Relaxed structures: F-43m ZnTe(110) on Pm-3m CsBr(110)

1 cell of ZnTe(110) on 1 of CsBr(110), with [1-10] along [001]; the film is strained by −0.8% and −0.8% in the plane and +0.6% along its normal. The learned potential PET-MAD placed the film on the substrate, for up to three pairs of terminations. DFT then relaxed up to 6 Å on each side of the interface, with the rest of the substrate held and the rest of the film rigid, and the same atoms of each slab alone.

The interface (6 Br, 6 Cs, 9 Te and 9 Zn atoms), relaxed in r2SCAN+rVV10:
30
Lattice="4.2709 0 0 0 6.04 0 0 0 50.4" pbc="T T F"
Br 2.135 6.035 7.139
Cs 0 3.019 7.152
Cs 0.011 0.009 10.162
Br 2.127 3.018 10.156
Br 2.135 0 13.192
Cs 0 3.02 13.192
Cs 0 0 16.212
Br 2.135 3.02 16.212
Br 2.148 0.002 19.238
Cs 0.011 3.025 19.265
Cs 0.024 0.025 22.217
Br 2.153 3.012 22.301
Te 2.187 5.306 25.562
Zn 0.052 4.024 26.189
Zn 2.188 0.596 27.812
Te 0.053 2.135 27.934
Te 2.189 5.194 30.045
Zn 0.054 3.667 30.085
Zn 2.192 0.633 32.227
Te 0.056 2.156 32.227
Zn 0.057 3.653 34.391
Te 2.191 5.176 34.391
Zn 2.192 0.633 36.555
Te 0.056 2.156 36.555
Zn 0.056 3.665 38.688
Te 2.191 5.194 38.735
Te 0.052 2.148 40.842
Zn 2.189 0.612 40.961
Zn 0.047 4.12 42.498
Te 2.184 5.341 43.237

The strained slab of F-43m ZnTe(110) alone (9 Te and 9 Zn atoms), relaxed in r2SCAN+rVV10:
18
Lattice="4.2709 0 0 0 6.04 0 0 0 30.72" pbc="T T F"
Te 2.191 5.34 6.513
Zn 0.054 4.122 7.253
Zn 2.197 0.611 8.791
Te 0.06 2.148 8.909
Te 2.199 5.193 11.015
Zn 0.064 3.663 11.064
Zn 2.2 0.629 13.197
Te 0.064 2.151 13.197
Zn 0.065 3.649 15.361
Te 2.199 5.171 15.361
Zn 2.2 0.629 17.525
Te 0.064 2.151 17.525
Zn 0.064 3.66 19.658
Te 2.199 5.189 19.704
Te 0.06 2.143 21.811
Zn 2.197 0.607 21.93
Zn 0.055 4.115 23.467
Te 2.192 5.336 24.206
